Relaxed structures from a DFT study of these cases:
- an inhibitor layer of acetylacetone (enol) (bound by Hacac + NH2* → C5H7O2* + NH3) on amorphous Si3N4 with 4.3 NH2 and 4.3 NH per nm²
- a full inhibitor layer of acetylacetone (enol) (bound by Hacac + NH2* → C5H7O2* + NH3) on amorphous Si3N4 with 4.3 NH2 and 4.3 NH per nm²

They can include metastable forms and reference structures, such as a clean host or a free molecule. Learned potentials proposed many of the starting structures, and made any amorphous part.

A slab (H28N46Si31), relaxed in r2SCAN+rVV10 with the first 39 atoms held:
105
Lattice="10.7284 0 0 0.5929 10.8538 0 0 0 27.5" pbc="T T F"
H 2.188 4.547 6
H 5.754 2.33 6.18
H 10.494 4.261 6.169
H 3.997 7.335 6.398
H 6.981 8.052 6.417
H 3.483 2.948 6.589
H 6.258 10.457 6.727
H 5.228 4.859 6.786
Si 1.007 4.577 6.898
H 1.956 8.568 7.009
H 10.335 1.802 7.178
N 3.734 6.919 7.282
Si 5.192 1.868 7.478
N 3.711 2.662 7.536
N 8.811 6.255 7.483
H 2.967 10.382 7.474
N 5.474 0.144 7.553
H 8.732 0.884 7.605
H 11.187 8.916 7.608
N 0.959 6.191 7.706
Si 7.428 7.49 7.714
N 8.138 0.096 7.828
Si 4.791 5.75 7.882
Si 2.231 7.385 7.867
N 10.335 8.554 8.019
N 1.193 3.546 8.275
Si 10.277 6.88 8.401
N 3.258 10.443 8.433
Si 10.619 2.415 8.501
N 6.178 6.616 8.522
Si 6.697 0.455 8.707
N 6.376 2.136 8.839
Si 2.889 3.427 8.774
Si 9.291 9.658 8.783
Si 8.696 4.95 8.914
N 7.897 8.588 8.904
N 9.094 3.269 8.985
N 3.942 4.813 9.137
N 2.371 7.853 9.543
Si 2.262 0.795 9.617
N 0.54 1.137 9.56
Si 3.485 9.262 9.629
Si 7.499 3.027 9.839
N 9.795 5.971 9.783
N 7.276 4.74 9.896
N 3.079 2.261 9.998
N 4.979 8.625 9.998
Si 6.638 8.918 10.039
Si 6.423 6.198 10.214
N 7.103 10.531 10.345
N 9.649 10.521 10.317
Si 3.921 5.091 10.826
N 3.427 10.559 10.809
Si 10.531 0.269 10.904
Si 1.964 7.062 11.103
N 7.034 7.589 11.098
N 5.013 6.281 11.248
N 2.298 5.338 11.285
Si 10.029 5.746 11.438
N 7.794 2.453 11.458
Si 8.427 10.338 11.51
Si 3.652 2.447 11.626
N 4.637 3.788 11.6
Si 4.702 7.942 11.612
N 0.963 9.675 11.612
N 10.51 4.111 11.778
N 11.108 7.047 11.761
N 3.035 7.985 12.143
N 4.74 1.268 12.249
N 10.5 1.358 12.273
Si 9.448 2.76 12.267
Si 4.377 10.703 12.267
Si 1.426 4.236 12.368
Si 10.636 8.571 12.423
N 8.958 8.86 12.375
Si 6.455 1.771 12.543
H 5.108 4.005 12.474
N 8.732 6.029 12.517
Si 7.915 7.51 12.542
N 2.216 2.701 12.577
N 5.265 9.274 12.583
Si 2.143 9.357 12.836
N 7.39 0.386 12.9
H 8.531 5.309 13.199
Si 1.297 1.389 13.273
N 2.945 10.81 13.32
H 5.758 9.114 13.455
H 7.865 10.67 13.725
N 6.218 2.889 13.821
N 9.08 3.222 13.909
N 0.861 8.798 13.876
N 1.293 4.833 13.996
N 7.023 7.626 14.032
H 1.049 5.812 14.078
H 7.027 3.365 14.198
H 6.373 6.873 14.226
H 9.856 3.757 14.294
H 8.872 2.447 14.528
H 5.492 2.701 14.494
H 2.093 4.637 14.584
H 0.973 8.116 14.612
H 7.608 7.757 14.847
N 1.004 1.664 14.934
H 0.423 2.418 15.257
H 0.88 0.834 15.494
